Relaxed point defects in SbMg8Cu3O12 (P-31m)

Each is one defect in a periodic cell, named by the atoms that it adds and removes. Nearby atoms may have rearranged, and its site needn't be the most stable one. Unless it was free, the lattice is the bulk crystal's, which may come from another functional.

Cu in place of one Mg atom (Cu10Mg23O36Sb3, charge -1), loosely relaxed in r2SCAN:
72
Lattice="8.2917 4.7872 0 0 9.5744 0 0 0 10.8345" pbc="T T T"
Mg 5.532 3.194 0.003
Mg 5.532 6.383 0.002
Mg 2.753 7.993 0.019
Sb 0.008 9.576 0.001
Mg 2.753 11.159 0.019
O 1.894 3.287 1.011
O 4.497 4.789 1.024
O 1.894 6.289 1.01
O 7.414 6.3 1.006
O 4.673 8.071 1.009
O 1.736 9.577 0.97
O 7.269 9.577 1.005
O 4.673 11.08 1.009
O 7.414 12.852 1.009
Mg 1.842 3.182 2.976
Mg 4.602 4.789 2.995
Mg 1.845 6.397 2.976
Mg 7.394 6.382 2.97
Mg 4.609 8.003 2.974
Mg 7.371 9.581 2.967
Mg 4.603 11.15 2.975
Mg 7.396 12.78 2.972
Cu 1.848 9.565 3.075
O 5.538 6.394 3.546
O 5.538 12.755 3.545
O 2.821 1.687 3.618
O 2.753 4.788 3.566
O 8.192 4.796 3.625
O -0.001 6.379 3.555
O 2.831 7.885 3.619
O 8.288 7.994 3.554
O 5.549 9.578 3.575
Cu 2.774 1.608 5.435
Cu 2.76 4.786 5.405
Cu 8.272 4.792 5.427
Cu -0.001 6.382 5.409
Cu 5.533 6.384 5.405
Cu 2.779 7.968 5.435
Cu 8.29 7.984 5.409
Cu 5.533 9.575 5.41
Cu 5.534 12.762 5.405
O 2.766 4.787 7.247
O 5.526 9.574 7.248
O -0.001 3.195 7.267
O 5.529 3.192 7.269
O 0 6.38 7.266
O 5.529 6.381 7.269
O 2.764 7.981 7.294
O 0.005 9.574 7.267
O 2.764 11.169 7.293
Mg 0.917 1.591 7.844
Mg 3.683 3.197 7.845
Mg 0.932 4.787 7.841
Mg 6.46 4.786 7.845
Mg 3.682 6.376 7.844
Mg 0.917 7.983 7.845
Mg 6.445 7.984 7.837
Mg 3.692 9.575 7.85
Mg 6.445 11.164 7.836
O 0.854 1.523 9.794
O 3.637 3.29 9.807
O 1.036 4.788 9.798
O 6.557 4.788 9.806
O 3.636 6.288 9.806
O 0.854 8.054 9.795
O 6.396 8.077 9.793
O 3.802 9.576 9.804
O 6.397 11.076 9.792
Mg 0.002 3.188 10.82
Sb 2.768 4.788 10.832
Mg 0.002 6.39 10.821
Sb 5.531 9.576 10.823

Cu in place of one Sb atom (Cu10Mg24O36Sb2, charge -4), loosely relaxed in r2SCAN:
72
Lattice="8.2917 4.7872 0 0 9.5744 0 0 0 10.8345" pbc="T T T"
Mg 2.673 8.046 0.017
Mg 2.682 11.122 0
Mg 8.278 11.286 0.017
Sb 2.75 4.803 0.053
O 4.677 11.062 0.95
O 7.355 6.397 0.989
O 4.705 8.05 0.968
O 7.26 9.528 0.971
O 1.901 3.334 1.104
O 4.444 4.803 1.105
O 1.896 6.271 1.112
O 2.101 9.588 1.113
O 7.242 12.578 1.102
Mg 7.374 6.373 2.86
Mg 4.59 7.998 2.886
Mg 1.847 9.584 2.946
Mg 7.357 9.594 2.89
Mg 4.597 11.179 2.865
Mg 7.356 12.768 2.94
Mg 1.836 3.209 3.008
Mg 4.59 4.798 3.008
Mg 1.836 6.39 3.018
O 5.523 6.41 3.538
O 8.267 7.993 3.544
O 5.515 9.591 3.516
O 2.781 1.622 3.587
O 5.494 3.187 3.584
O 8.286 4.794 3.589
O 2.777 7.975 3.611
O 8.281 11.158 3.607
O 2.754 4.798 3.652
Cu -0.001 -0.001 5.417
Cu 2.826 1.633 5.418
Cu 0.031 6.353 5.444
Cu 5.512 6.428 5.379
Cu 2.777 7.93 5.449
Cu 8.259 8.007 5.385
Cu 5.525 9.574 5.35
Cu 5.464 12.726 5.416
Cu 2.765 4.785 5.482
O 0.009 3.201 7.222
O 5.512 6.384 7.218
O 0.003 9.566 7.244
O 5.535 9.561 7.18
O 2.796 11.172 7.249
O 5.509 12.737 7.246
O 2.775 4.768 7.316
O 0.023 6.367 7.286
O 2.766 7.949 7.291
Mg 6.454 7.968 7.812
Mg 3.699 9.56 7.824
Mg 6.454 11.149 7.823
Mg 0.933 1.591 7.892
Mg 0.932 4.765 7.94
Mg 6.442 4.776 7.885
Mg 3.699 6.361 7.944
Mg 3.693 3.18 7.966
Mg 0.916 7.986 7.971
O 1.047 1.781 9.731
O 6.188 4.771 9.718
O 6.392 8.087 9.718
O 3.845 9.556 9.727
O 6.387 11.025 9.727
O 0.934 7.962 9.842
O 3.613 3.297 9.881
O 1.03 4.831 9.86
O 3.583 6.31 9.862
Mg 0.011 3.072 10.816
Mg 5.608 3.237 10.832
Mg 5.616 6.313 10.815
Cu -0.001 9.573 10.832
Sb 5.541 9.556 10.781

Cu in place of one Sb atom (Cu10Mg24O36Sb2, charge -3, atomic moments summing to 1 μB), loosely relaxed in r2SCAN:
72
Lattice="8.2917 4.7872 0 0 9.5744 0 0 0 10.8345" pbc="T T T"
Mg -0.001 3.06 -0.001
Sb 2.728 4.783 0.044
Mg 2.697 8.044 0.029
Mg 2.7 11.098 0.031
O 7.346 6.345 0.986
O 4.741 8.051 0.962
O 7.275 9.576 1
O 4.737 11.101 0.968
O 7.353 12.818 0.983
O 1.87 3.307 1.098
O 4.423 4.784 1.086
O 1.865 6.256 1.097
O 2.182 9.57 1.171
Mg 7.368 6.361 2.872
Mg 4.577 7.989 2.88
Mg 7.35 9.575 2.928
Mg 4.577 11.16 2.885
Mg 7.37 12.79 2.87
Mg 1.83 3.196 3.014
Mg 4.581 4.786 2.993
Mg 1.829 6.377 3.013
Mg 1.865 9.573 2.996
O 5.514 6.398 3.526
O 5.501 9.573 3.527
O 5.518 12.75 3.526
O -0.001 0.001 3.588
O 2.775 1.625 3.639
O 2.777 7.947 3.636
O 8.263 7.975 3.572
O 8.262 11.176 3.572
O 2.748 4.786 3.651
Cu 0 3.174 5.417
Cu 8.291 4.786 5.415
Cu 5.5 6.435 5.361
Cu 5.515 9.573 5.355
Cu 8.29 11.184 5.416
Cu 5.505 12.712 5.361
Cu 2.785 1.648 5.47
Cu 2.774 4.786 5.478
Cu 2.789 7.925 5.468
O 5.513 6.413 7.193
O 5.541 9.572 7.182
O 5.514 12.735 7.192
O 8.29 14.358 7.242
O 2.772 1.609 7.305
O 0.027 3.183 7.261
O 2.789 4.785 7.306
O 0.028 6.384 7.26
O 2.775 7.961 7.303
Mg 6.424 4.786 7.834
Mg 6.46 7.981 7.819
Mg 3.708 9.572 7.84
Mg 6.46 11.164 7.816
Mg 3.713 3.198 7.946
Mg 0.94 4.783 7.903
Mg 3.713 6.371 7.947
Mg 0.92 1.568 7.96
Mg 0.922 7.998 7.958
O 6.107 4.788 9.659
O 6.419 8.103 9.736
O 3.871 9.573 9.748
O 6.419 11.052 9.731
O 0.937 1.542 9.848
O 1.02 4.781 9.833
O 0.942 8.012 9.844
O 3.549 3.26 9.864
O 3.549 6.308 9.864
Mg 5.589 3.261 10.8
Cu 8.29 4.786 10.832
Mg 5.59 6.312 10.802
Sb 5.568 9.582 10.795
Mg 8.288 11.299 10.831

Mg in place of one O atom (Cu9Mg25O35Sb3, charge +2), loosely relaxed in r2SCAN:
72
Lattice="8.2917 4.7872 0 0 9.5744 0 0 0 10.8345" pbc="T T T"
Sb 0.112 9.575 0.119
O 1.901 3.267 0.958
O 4.49 4.788 0.988
O 1.903 6.311 0.955
O 7.353 6.381 1.012
O 7.131 9.573 1.003
O 7.35 12.766 1.015
O 4.328 8.237 1.085
O 4.325 10.916 1.083
Mg 2.909 9.575 1.923
Mg 1.867 3.169 2.909
Mg 4.622 4.79 2.935
Mg 1.866 6.409 2.907
Mg 7.409 6.385 2.944
Mg 7.407 12.764 2.947
Mg 4.72 7.933 3.017
Mg 7.405 9.574 2.954
Mg 4.72 11.221 3.015
O 0.041 3.187 3.549
O 2.774 4.79 3.513
O 0.041 6.386 3.548
O 2.781 8.111 3.471
O 2.783 11.042 3.475
O 5.564 3.234 3.577
O 8.225 4.787 3.644
O 5.566 6.346 3.574
O 5.552 9.577 3.563
Mg 1.715 9.577 4.294
Cu 2.747 4.79 5.346
Cu 2.983 1.854 5.374
Cu 5.541 3.245 5.423
Cu 5.546 6.341 5.422
Cu 2.981 7.72 5.371
Cu 8.288 7.996 5.397
Cu 5.531 9.571 5.399
Cu 8.288 11.14 5.395
Cu 7.843 4.786 5.469
O 2.762 1.637 7.203
O 2.723 4.786 7.173
O 8.258 4.785 7.244
O 2.76 7.935 7.202
O 8.249 7.986 7.242
O 5.496 9.571 7.225
O 8.248 11.156 7.24
O 5.535 3.215 7.265
O 5.536 6.357 7.265
Mg 0.888 1.601 7.802
Mg 3.686 3.242 7.796
Mg 0.9 4.784 7.827
Mg 3.687 6.33 7.793
Mg 0.887 7.967 7.801
Mg 6.409 7.984 7.848
Mg 3.652 9.572 7.768
Mg 6.408 11.161 7.844
Mg 6.462 4.786 7.938
O 3.679 3.351 9.741
O 3.681 6.224 9.738
O 0.875 1.56 9.76
O 1.003 4.789 9.793
O 0.874 8.013 9.759
O 6.23 8.053 9.823
O 3.66 9.575 9.752
O 6.227 11.095 9.819
O 6.668 4.785 9.857
Mg 2.747 1.78 10.497
Mg 2.749 7.796 10.493
Mg 5.579 3.285 10.768
Sb 2.75 4.788 10.806
Mg 5.58 6.29 10.771
Mg 8.235 7.972 10.809
Sb 5.414 9.576 10.8
Mg 8.236 11.177 10.807

Mg in place of one O atom (Cu9Mg25O35Sb3, charge +4), loosely relaxed in r2SCAN:
72
Lattice="8.2917 4.7872 0 0 9.5744 0 0 0 10.8345" pbc="T T T"
Mg 8.236 8.006 0.005
Mg 8.233 11.143 0.005
O 1.865 3.237 0.959
O 4.446 4.79 0.978
O 7.407 6.247 0.954
O 1.867 6.335 0.952
O 7.153 9.572 1.022
O 7.403 12.9 0.954
O 4.413 8.191 1.103
O 4.412 10.96 1.104
Mg 3.386 9.574 2.201
Mg 1.87 3.173 2.935
Mg 4.625 4.791 2.926
Mg 7.498 6.334 2.934
Mg 1.869 6.404 2.93
Mg 7.496 12.816 2.933
Mg 7.371 9.574 2.998
Mg 4.805 7.806 3.078
Mg 4.809 11.349 3.079
O 0.027 3.181 3.541
O 2.789 4.789 3.514
O 0.027 6.392 3.536
O 2.861 8.077 3.488
O 5.44 9.576 3.498
O 2.865 11.071 3.491
O 5.681 3.324 3.56
O 5.682 6.256 3.558
O 0.08 9.574 3.636
Mg 1.827 9.575 4.342
Cu 2.746 4.791 5.346
Cu 3.034 1.88 5.405
Cu 5.576 3.255 5.4
Cu 5.576 6.334 5.398
Cu 3.033 7.692 5.403
Cu 8.275 7.967 5.4
Cu 5.435 9.571 5.366
Cu 8.274 11.174 5.396
Cu 7.911 4.787 5.463
O 2.742 1.62 7.227
O 5.474 3.175 7.225
O 2.696 4.787 7.169
O 5.472 6.402 7.223
O 2.738 7.955 7.225
O 5.476 9.573 7.201
O 8.204 4.786 7.284
O 8.236 7.969 7.256
O 8.234 11.176 7.253
Mg 0.882 1.589 7.78
Mg 3.642 3.24 7.791
Mg 0.873 4.786 7.809
Mg 6.345 4.788 7.766
Mg 3.641 6.335 7.79
Mg 0.879 7.98 7.778
Mg 6.389 7.989 7.826
Mg 3.648 9.573 7.795
Mg 6.387 11.158 7.824
O 3.611 3.341 9.738
O 6.367 4.788 9.71
O 3.61 6.232 9.738
O 0.888 1.404 9.836
O 0.96 4.789 9.8
O 6.255 8.036 9.837
O 0.888 8.166 9.834
O 3.663 9.575 9.819
O 6.253 11.109 9.835
Mg 2.779 1.771 10.54
Mg 2.781 7.805 10.541
Sb 8.034 4.785 10.621
Mg 5.417 3.225 10.767
Sb 2.699 4.783 10.805
Mg 5.417 6.348 10.764
Sb 5.455 9.573 10.804

Mg in place of one O atom (Cu9Mg25O35Sb3, charge -2), loosely relaxed in r2SCAN:
72
Lattice="8.2917 4.7872 0 0 9.5744 0 0 0 10.8345" pbc="T T T"
Sb 5.529 9.574 0.002
Mg 2.725 1.588 0.072
Mg 0.013 3.152 0.072
Mg 5.56 3.218 0.07
Sb 2.765 4.79 0.1
Mg 0.008 6.423 0.07
Mg 5.561 6.354 0.072
Mg 2.724 7.991 0.073
O 4.668 8.085 1.026
O 7.25 9.575 1.024
O 4.669 11.066 1.023
O 1.91 3.304 1.154
O 4.484 4.789 1.15
O 1.907 6.277 1.152
O 7.307 12.654 1.249
Mg 0.003 0.004 1.329
O 7.306 6.501 1.253
O 1.979 9.578 1.254
Mg 4.612 7.992 2.935
Mg 7.353 9.575 2.932
Mg 4.615 11.155 2.931
Mg 1.857 3.217 3.073
Mg 4.585 4.79 3.071
Mg 1.853 6.367 3.072
Mg 7.292 6.524 3.161
Mg 2.002 9.578 3.163
Mg 7.29 12.629 3.157
O 2.833 1.658 3.644
O 5.443 3.162 3.641
O 0.018 3.282 3.644
O 0.015 6.296 3.643
O 5.446 6.414 3.647
O 2.83 7.925 3.648
O 5.527 9.573 3.578
O 2.766 4.793 3.719
Cu 8.289 4.787 4.792
Cu 5.527 9.571 5.422
Cu 5.374 6.486 5.47
Cu 2.93 7.896 5.47
Cu 8.276 8.164 5.466
Cu 8.274 10.985 5.464
Cu 2.931 11.252 5.465
Cu 5.374 12.661 5.463
Cu 2.764 4.791 5.551
O 8.284 4.783 6.63
O 5.486 6.419 7.286
O 2.815 7.962 7.286
O 8.273 8.028 7.281
O 5.525 9.571 7.259
O 8.273 11.114 7.281
O 2.815 11.179 7.28
O 5.486 12.723 7.279
O 2.76 4.784 7.386
Mg 6.473 4.783 7.649
Mg 0.905 7.998 7.649
Mg 0.905 1.569 7.65
Mg 6.442 7.984 7.885
Mg 3.693 9.572 7.886
Mg 6.441 11.159 7.884
Mg 3.677 3.193 8.021
Mg 0.924 4.782 8.021
Mg 3.679 6.373 8.021
O 1.099 1.902 9.635
O 6.115 4.775 9.635
O 1.082 7.68 9.636
Sb 0.005 0.002 9.713
O 6.393 8.078 9.814
O 3.799 9.575 9.816
O 6.391 11.069 9.812
O 3.635 3.289 9.944
O 1.03 4.791 9.945
O 3.634 6.293 9.945

Mg in place of one O atom (Cu9Mg25O35Sb3, charge -4), loosely relaxed in r2SCAN:
72
Lattice="8.2917 4.7872 0 0 9.5744 0 0 0 10.8345" pbc="T T T"
Sb 2.77 4.794 0.036
Mg 5.548 3.218 0.056
Mg 0.016 6.411 0.057
O 7.276 6.557 0.876
O 4.674 8.099 0.921
O 2.044 9.579 0.874
O 7.254 9.575 0.959
O 4.665 11.071 0.966
O 1.925 3.315 1.076
O 4.449 4.793 1.099
O 1.935 6.246 1.101
O 7.348 12.721 1.124
Mg 7.277 6.439 2.741
Mg 1.938 9.506 2.734
Mg 4.617 7.992 2.896
Mg 7.362 9.599 2.887
Mg 4.619 11.181 2.894
Mg 1.843 3.199 2.964
Mg 4.596 4.822 3.033
Mg 1.877 6.382 3.034
Mg 7.453 12.895 3.124
O 5.495 3.18 3.519
O 0.007 6.342 3.516
O 5.499 6.433 3.484
O 2.825 7.97 3.483
O 8.285 7.998 3.545
O 5.534 9.597 3.494
O 2.761 11.166 3.562
O 2.75 4.754 3.656
Mg 0.577 0.957 4.698
Cu 6.281 5.814 5.306
Cu 1.884 8.293 5.304
Cu 5.589 9.695 5.325
Cu 5.529 3.192 5.408
Cu 0.006 6.385 5.411
Cu 8.237 8.205 5.406
Cu 3.006 11.25 5.415
Cu 2.688 4.648 5.48
Cu 7.846 13.586 5.791
O 5.526 9.575 7.145
O 5.482 6.362 7.198
O 2.771 7.921 7.198
O 8.283 7.976 7.241
O 2.766 11.161 7.244
O 2.734 4.724 7.31
O 8.27 11.047 7.301
O 5.447 12.688 7.291
Mg 6.4 7.94 7.729
Mg 3.674 9.508 7.73
O 8.267 14.304 7.748
Mg 3.675 6.357 7.813
Mg 6.435 11.138 7.85
Mg 0.911 1.579 7.885
Mg 6.356 4.773 7.887
Mg 0.958 7.878 7.889
Mg 3.652 3.153 7.955
Mg 0.912 4.73 7.955
O 1.082 1.872 9.734
O 6.391 8.161 9.661
O 3.869 9.623 9.661
O 6.18 4.755 9.791
O 3.625 6.272 9.803
O 1.031 7.726 9.794
O 6.406 11.101 9.781
O 3.643 3.3 9.87
O 1.038 4.798 9.873
Sb 5.536 9.593 10.742
Sb 8.286 14.346 10.671
Mg 2.77 1.618 10.769
Mg 0.017 3.206 10.77
Mg 5.514 6.382 10.764
Mg 2.77 7.961 10.766

Mg in place of one O atom (Cu9Mg25O35Sb3, charge +3, atomic moments summing to 0.6 μB), loosely relaxed in r2SCAN:
72
Lattice="8.2917 4.7872 0 0 9.5744 0 0 0 10.8345" pbc="T T T"
O 1.884 3.248 0.954
O 4.471 4.787 0.982
O 1.885 6.328 0.951
O 7.369 6.319 0.985
O 7.147 9.572 1.015
O 7.368 12.826 0.988
O 4.374 8.221 1.1
O 4.376 10.935 1.097
Mg 3.105 9.577 2.023
Mg 1.878 3.169 2.918
Mg 4.623 4.791 2.932
Mg 1.876 6.41 2.915
Mg 7.444 6.365 2.943
Mg 7.443 12.785 2.945
Mg 7.408 9.575 2.98
Mg 4.762 7.893 3.054
Mg 4.765 11.262 3.052
O 0.046 3.179 3.546
O 2.78 4.79 3.514
O 0.045 6.395 3.545
O 2.817 8.106 3.477
O 2.822 11.046 3.479
O 5.61 3.269 3.57
O 8.284 4.788 3.635
O 5.613 6.312 3.567
O 5.534 9.577 3.556
Mg 1.756 9.578 4.309
Cu 2.739 4.792 5.346
Cu 3.009 1.852 5.388
Cu 5.551 3.248 5.414
Cu 5.555 6.338 5.413
Cu 3.002 7.721 5.385
Cu 8.289 7.981 5.399
Cu 5.503 9.57 5.4
Cu 8.289 11.162 5.397
Cu 7.867 4.786 5.46
O 2.752 1.627 7.215
O 5.505 3.197 7.249
O 2.707 4.786 7.17
O 5.506 6.376 7.248
O 2.749 7.946 7.213
O 8.243 7.977 7.249
O 5.489 9.571 7.228
O 8.242 11.167 7.247
O 8.231 4.785 7.253
Mg 0.883 1.592 7.783
Mg 3.663 3.24 7.791
Mg 0.885 4.785 7.815
Mg 3.664 6.333 7.787
Mg 0.882 7.977 7.783
Mg 6.4 7.983 7.842
Mg 3.651 9.572 7.784
Mg 6.399 11.161 7.839
Mg 6.407 4.786 7.858
O 3.645 3.348 9.739
O 3.647 6.226 9.736
O 0.873 1.492 9.785
O 0.984 4.787 9.792
O 6.536 4.784 9.79
O 6.245 8.044 9.833
O 0.873 8.08 9.785
O 3.659 9.574 9.787
O 6.245 11.101 9.831
Mg 2.76 1.773 10.514
Mg 2.762 7.801 10.514
Mg 5.498 3.255 10.765
Sb 2.724 4.789 10.811
Sb 8.225 4.785 10.795
Mg 5.499 6.315 10.764
Mg 8.236 7.992 10.821
Sb 5.437 9.574 10.801
Mg 8.236 11.156 10.82

Mg in place of one O atom (Cu9Mg25O35Sb3, charge -1, atomic moments summing to 0.6 μB), loosely relaxed in r2SCAN:
72
Lattice="8.2917 4.7872 0 0 9.5744 0 0 0 10.8345" pbc="T T T"
Sb 5.528 9.574 0.002
Mg 2.741 1.591 0.072
Mg 0.007 3.169 0.073
Mg 5.547 3.206 0.07
Sb 2.764 4.788 0.091
Mg 0.002 6.408 0.07
Mg 5.547 6.367 0.074
Mg 2.741 7.988 0.073
O 4.667 8.085 1.028
O 7.25 9.576 1.024
O 4.667 11.066 1.023
O 1.902 3.295 1.128
O 4.492 4.791 1.125
O 1.901 6.287 1.124
O 7.324 6.468 1.244
O 1.938 9.577 1.243
O 7.326 12.69 1.239
Mg 0.002 0.004 1.416
Mg 4.614 7.992 2.94
Mg 7.353 9.575 2.935
Mg 4.616 11.155 2.934
Mg 1.86 3.223 3.054
Mg 4.581 4.79 3.052
Mg 1.857 6.364 3.051
Mg 7.289 6.531 3.18
Mg 2.011 9.579 3.18
Mg 7.287 12.623 3.176
O 2.829 1.662 3.632
O 5.442 3.168 3.629
O 0.024 3.28 3.633
O 0.021 6.299 3.63
O 5.447 6.408 3.637
O 2.826 7.922 3.636
O 5.528 9.574 3.579
O 2.767 4.794 3.707
Cu -0.001 9.573 4.951
Cu 5.528 9.571 5.419
Cu 5.384 12.662 5.449
Cu 2.764 4.791 5.539
Cu 5.383 6.485 5.457
Cu 2.924 7.904 5.457
Cu 8.274 8.154 5.453
Cu 8.273 10.994 5.451
Cu 2.923 11.244 5.452
O 8.288 14.356 6.86
O 5.483 6.43 7.276
O 2.828 7.964 7.275
O 8.265 8.036 7.27
O 5.526 9.571 7.255
O 8.266 11.104 7.269
O 2.827 11.176 7.269
O 5.482 12.711 7.267
O 2.761 4.783 7.374
Mg 0.94 1.627 7.634
Mg 6.405 4.782 7.631
Mg 0.939 7.938 7.63
Mg 6.438 7.991 7.886
Mg 3.702 9.571 7.885
Mg 6.438 11.152 7.883
Mg 3.679 3.191 8.003
Mg 0.924 4.781 8.003
Mg 3.68 6.373 8.004
O 1.067 1.844 9.623
O 6.177 4.773 9.62
O 1.046 7.741 9.62
Sb 0.001 0.005 9.784
O 6.396 8.07 9.82
O 3.792 9.574 9.82
O 6.395 11.076 9.817
O 3.634 3.288 9.927
O 1.029 4.792 9.928
O 3.632 6.293 9.929

Mg in place of one O atom (Cu9Mg25O35Sb3, charge -3, atomic moments summing to 0.6 μB), loosely relaxed in r2SCAN:
72
Lattice="8.2917 4.7872 0 0 9.5744 0 0 0 10.8345" pbc="T T T"
Mg 2.761 7.942 0.03
Mg 2.751 11.068 0.02
Sb 8.259 14.291 0.373
O 7.238 9.488 0.813
O 4.633 8.006 0.948
O 1.918 3.238 0.988
O 4.482 4.7 0.979
O 1.961 6.203 0.963
O 7.167 6.612 1.036
O 4.643 10.983 0.953
O 7.193 12.474 1.076
O 2.14 9.511 1.154
Mg 7.335 9.325 2.709
Mg 1.868 3.105 2.912
Mg 4.622 4.653 2.913
Mg 1.881 6.256 2.893
Mg 7.353 6.259 2.913
Mg 4.576 7.859 2.893
Mg 4.619 11.033 2.895
Mg 7.377 12.533 3.034
Mg 1.831 9.482 3.052
O 0.025 6.092 3.187
O 0.033 3.051 3.453
O 2.809 4.678 3.526
O 5.492 6.263 3.517
O 5.541 9.43 3.453
O 5.493 12.635 3.549
O 2.759 7.845 3.573
O 2.8 11.101 3.581
Cu 0.218 5.262 4.964
Cu 8.241 4.868 5.195
Cu 5.773 9.478 5.294
Mg 0.024 2.813 5.41
Cu 2.653 4.701 5.378
Cu 5.66 6.206 5.369
Cu 2.567 7.841 5.427
Cu 2.704 11.115 5.419
Cu 5.651 12.73 5.403
Cu 8.209 12.183 5.729
O 5.555 9.511 7.137
O 2.78 4.72 7.232
O 5.544 6.275 7.227
O 2.761 7.916 7.285
O 0.042 9.53 7.274
O 2.762 11.104 7.269
O 5.533 12.737 7.266
O 0.019 3.036 7.373
O 0.024 6.461 7.518
Mg 0.889 4.751 7.737
Mg 3.687 3.138 7.829
Mg 3.693 6.304 7.813
Mg 6.443 7.907 7.773
Mg 3.732 9.507 7.766
Mg 6.448 11.107 7.791
Mg 6.516 4.719 7.929
Mg 0.944 1.489 8.015
Mg 0.97 8.014 8.079
O 1.053 4.707 9.741
O 3.648 6.203 9.75
O 6.284 8.007 9.671
O 3.762 9.504 9.705
O 6.283 10.998 9.703
O 3.63 3.199 9.765
O 0.891 1.43 9.939
O 6.547 4.711 9.879
O 0.887 8.021 9.993
Sb 5.478 9.494 10.724
Sb 2.768 4.709 10.768
Mg 5.518 6.333 10.781
Mg 8.253 7.897 10.752
Mg 8.254 11.11 10.814
Mg 5.527 12.67 10.802

Mg in place of one Sb atom (Cu9Mg25O36Sb2, charge -3), loosely relaxed in r2SCAN:
72
Lattice="8.2917 4.7872 0 0 9.5744 0 0 0 10.8345" pbc="T T T"
Sb 2.763 4.783 0.031
Mg 2.66 8.032 -0.001
O 7.347 6.422 1.047
O 4.666 8.078 0.981
O 1.888 9.572 1.047
O 7.256 9.574 0.984
O 4.662 11.067 0.983
O 7.347 12.729 1.05
O 1.911 3.31 1.086
O 4.465 4.783 1.084
O 1.911 6.258 1.084
Mg 7.375 6.379 2.917
Mg 4.609 7.982 2.906
Mg 1.839 9.575 2.917
Mg 7.37 9.576 2.908
Mg 4.609 11.169 2.907
Mg 7.375 12.773 2.919
Mg 1.847 3.196 3
Mg 4.603 4.787 2.998
Mg 1.847 6.379 2.998
O 5.529 9.575 3.532
O 0.002 0.001 3.596
O 2.766 4.788 3.641
O 5.52 6.394 3.578
O 2.78 7.976 3.579
O 8.288 7.992 3.579
O 2.78 11.172 3.579
O 8.289 11.158 3.579
O 5.52 12.755 3.579
Cu 2.784 1.607 5.417
Cu -0.001 3.216 5.417
Cu 5.504 3.178 5.415
Cu 8.291 4.787 5.417
Cu -0.001 6.355 5.416
Cu 5.503 6.395 5.416
Cu 2.786 7.964 5.417
Cu 5.527 9.573 5.361
Cu 2.763 4.787 5.468
O 8.287 4.784 7.237
O 5.523 9.572 7.188
O 2.769 1.604 7.254
O 0.002 3.201 7.254
O 5.51 3.187 7.252
O 2.76 4.785 7.297
O 0.002 6.367 7.253
O 5.51 6.383 7.253
O 2.769 7.966 7.254
Mg 6.443 7.981 7.832
Mg 3.687 9.572 7.834
Mg 6.443 11.163 7.831
Mg 0.914 1.587 7.914
Mg 3.681 3.19 7.923
Mg 0.92 4.784 7.924
Mg 6.451 4.785 7.915
Mg 3.68 6.378 7.924
Mg 0.914 7.981 7.915
O 6.379 8.099 9.746
O 3.826 9.574 9.749
O 6.378 11.049 9.744
O 0.941 1.629 9.783
O 3.627 3.289 9.847
O 1.036 4.783 9.848
O 6.403 4.786 9.785
O 3.626 6.28 9.847
O 0.942 7.935 9.785
Mg 2.662 1.536 10.833
Mg 0 3.075 10.833
Mg 5.628 3.248 10.833
Mg 8.29 4.787 10.832
Mg 5.627 6.326 10.833
Sb 5.532 9.575 10.799
Mg 8.285 11.284 10.831

Sb in place of one O atom (Cu9Mg24O35Sb4, charge +1, atomic moments summing to 1.6 μB), loosely relaxed in r2SCAN:
72
Lattice="8.2917 4.7872 0 0 9.5744 0 0 0 10.8345" pbc="T T T"
Mg 0.025 6.371 0.018
Sb 5.532 9.561 0.031
O 1.921 3.252 0.932
O 7.453 6.269 0.929
O 4.53 4.773 1.001
O 1.962 6.294 1.012
O 4.624 8.071 1.029
O 1.75 9.556 0.958
O 4.668 11.094 0.98
O 7.438 12.851 0.959
O 7.264 9.551 1.08
Mg 2.033 3.135 2.816
Mg 7.331 6.196 2.818
Mg 1.882 6.349 2.949
Mg 1.869 9.512 2.898
Mg 4.657 11.144 2.915
Mg 7.38 12.708 2.891
Mg 4.625 4.76 2.96
Mg 4.597 7.948 2.957
Mg 7.351 9.558 3.039
O 2.789 4.747 3.525
O 0.036 6.369 3.52
O 5.549 6.361 3.508
O 0.029 9.474 3.492
O 2.832 11.088 3.479
O 5.555 12.738 3.533
O 2.771 7.941 3.576
O 5.491 9.544 3.556
Sb 0.249 2.779 4.87
Cu 0.004 9.561 5.345
Cu 2.661 4.67 5.362
Cu 5.687 6.438 5.366
Cu 0.067 6.558 5.36
Cu 2.767 8.009 5.413
Cu 5.257 9.607 5.375
Cu 2.784 11.143 5.353
Cu 5.549 12.717 5.38
Cu 7.458 9.277 6.111
O 0.003 0.008 7.197
O 2.758 1.597 7.227
O 2.747 4.781 7.199
O 5.534 6.379 7.22
O 5.534 9.579 7.221
O 8.28 11.186 7.222
O 5.527 12.757 7.226
O 2.779 7.976 7.254
O 8.193 8.119 7.63
Mg 0.879 1.654 7.794
Mg 3.677 3.198 7.807
Mg 6.461 4.78 7.804
Mg 3.689 6.353 7.799
Mg 0.927 8.016 7.821
Mg 3.668 9.592 7.85
Mg 6.432 11.195 7.897
Mg 0.986 4.859 7.964
Mg 6.337 7.938 8.007
O 0.905 1.464 9.746
O 3.659 3.297 9.759
O 6.574 4.764 9.754
O 3.665 6.278 9.764
O 0.891 8.029 9.763
O 3.83 9.566 9.785
O 6.433 11.032 9.82
O 1.05 4.837 9.866
O 6.368 8.043 9.9
Sb 0.033 9.546 10.749
Mg 0.021 3.178 10.751
Sb 2.805 4.79 10.804
Mg 5.534 6.366 10.821
Mg 2.786 7.969 10.798
Mg 2.78 11.153 10.755
Mg 5.549 12.757 10.786
